Relaxed surfaces of AlTaO4 (Pbcn)

Miller indices refer to the conventional cell with roughly a = 4.5 Å, b = 11.3 Å, c = 4.8 Å. A slab's termination, or an adsorbate's site, needn't be the most stable one. Unless it was free, the lattice is the bulk crystal's, which may come from another functional.

A (010) slab with OH added as an adsorbate (8 Al, 1 H, 33 O and 8 Ta atoms, net moment 1 μB), relaxed in r2SCAN with the first 24 atoms held:
50
Lattice="4.4727 4.7591 0 -4.4727 4.7591 0 0 0 24.8917" pbc="T T F"
O 1.054 2.503 6.139
O -1.054 4.636 6.139
O 3.418 4.636 6.139
O 1.054 7.262 6.139
Al -2.236 5.949 6.509
Al 2.236 5.949 6.509
Ta 0 3.569 7.307
Ta 0 8.328 7.307
O -1.272 2.091 7.688
O -3.201 5.048 7.688
O 1.272 5.048 7.688
O -1.272 6.85 7.688
O 0.995 2.725 9.053
O -0.995 4.413 9.053
O 3.478 4.413 9.053
O 0.995 7.484 9.053
Ta -2.236 5.949 9.37
Ta 2.236 5.949 9.37
Al 0 3.569 10.399
Al 0 8.328 10.399
O -1.045 2.024 10.582
O -3.428 5.115 10.582
O 1.045 5.115 10.582
O -1.045 6.783 10.582
O 1.043 2.742 11.833
O -1.041 4.401 11.808
O 3.422 4.398 11.831
O 1.048 7.495 11.801
Al -0.008 1.191 11.995
Al 0.004 5.946 11.966
Ta -2.248 3.581 13.018
Ta 2.255 3.535 13.069
O -3.489 5.1 13.342
O 0.999 5.123 13.326
O -0.998 6.783 13.299
O -1.002 2.025 13.352
O 1.274 2.656 14.721
O -1.274 4.47 14.698
O 1.274 7.457 14.679
O 3.17 4.45 14.77
Ta 0.066 5.898 15.012
Ta -0.041 1.188 15.078
Al -2.249 3.583 15.881
Al 2.181 3.51 16.026
O -1.076 2.262 16.247
O 1.061 4.93 16.223
O -0.921 7.049 16.188
O -3.398 4.918 16.28
H 1.564 1.718 17.483
O 1.876 2.636 17.613

A (010) slab (8 Al, 32 O and 8 Ta atoms), relaxed in HSE06+D4 with the first 24 atoms held:
48
Lattice="4.4727 4.7591 0 -4.4727 4.7591 0 0 0 24.8917" pbc="T T F"
O 1.054 2.503 6.139
O -1.054 4.636 6.139
O 3.418 4.636 6.139
O 1.054 7.262 6.139
Al -2.236 5.949 6.509
Al 2.236 5.949 6.509
Ta 0 3.569 7.307
Ta 0 8.328 7.307
O -1.272 2.091 7.688
O -3.201 5.048 7.688
O 1.272 5.048 7.688
O -1.272 6.85 7.688
O 0.995 2.725 9.053
O -0.995 4.413 9.053
O 3.478 4.413 9.053
O 0.995 7.484 9.053
Ta -2.236 5.949 9.37
Ta 2.236 5.949 9.37
Al 0 3.569 10.399
Al 0 8.328 10.399
O -1.045 2.024 10.582
O -3.428 5.115 10.582
O 1.045 5.115 10.582
O -1.045 6.783 10.582
O 1.045 2.735 11.793
O -1.045 4.404 11.793
O 3.428 4.404 11.793
O 1.045 7.494 11.793
Al 0 1.19 11.973
Al 0 5.949 11.973
Ta -2.236 3.569 12.994
Ta 2.236 3.569 12.994
O -0.993 2.037 13.312
O -3.48 5.102 13.312
O 0.993 5.102 13.312
O -0.993 6.796 13.312
O 1.274 2.667 14.659
O -1.274 4.472 14.659
O 3.199 4.472 14.659
O 1.274 7.426 14.659
Ta 0 1.19 15.038
Ta 0 5.949 15.038
Al -2.236 3.569 15.834
Al 2.236 3.569 15.834
O -1.054 2.256 16.198
O -3.418 4.882 16.198
O 1.054 4.882 16.198
O -1.054 7.016 16.198

A (010) slab with OH added as an adsorbate (8 Al, 1 H, 33 O and 8 Ta atoms, net moment 1 μB), relaxed in HSE06+D4 with the first 24 atoms held:
50
Lattice="4.4727 4.7591 0 -4.4727 4.7591 0 0 0 24.8917" pbc="T T F"
O 1.054 2.503 6.139
O -1.054 4.636 6.139
O 3.418 4.636 6.139
O 1.054 7.262 6.139
Al -2.236 5.949 6.509
Al 2.236 5.949 6.509
Ta 0 3.569 7.307
Ta 0 8.328 7.307
O -1.272 2.091 7.688
O -3.201 5.048 7.688
O 1.272 5.048 7.688
O -1.272 6.85 7.688
O 0.995 2.725 9.053
O -0.995 4.413 9.053
O 3.478 4.413 9.053
O 0.995 7.484 9.053
Ta -2.236 5.949 9.37
Ta 2.236 5.949 9.37
Al 0 3.569 10.399
Al 0 8.328 10.399
O -1.045 2.024 10.582
O -3.428 5.115 10.582
O 1.045 5.115 10.582
O -1.045 6.783 10.582
O 1.044 2.74 11.811
O -1.041 4.402 11.791
O 3.423 4.398 11.81
O 1.049 7.493 11.783
Al 0.005 5.946 11.949
Al -0.007 1.19 11.972
Ta 2.254 3.536 13.034
Ta -2.249 3.582 12.989
O -0.998 2.024 13.323
O -3.49 5.096 13.312
O 0.999 5.117 13.3
O -0.996 6.788 13.277
O -1.275 4.473 14.649
O 1.277 7.456 14.638
O 1.273 2.653 14.669
O 3.171 4.449 14.724
Ta -0.048 1.191 15.025
Ta 0.062 5.904 14.974
Al -2.248 3.589 15.829
Al 2.178 3.512 15.96
O -0.94 7.03 16.146
O -1.073 2.266 16.188
O -3.395 4.927 16.228
O 1.053 4.921 16.172
H -2.883 6.41 17.335
O 1.894 2.565 17.53
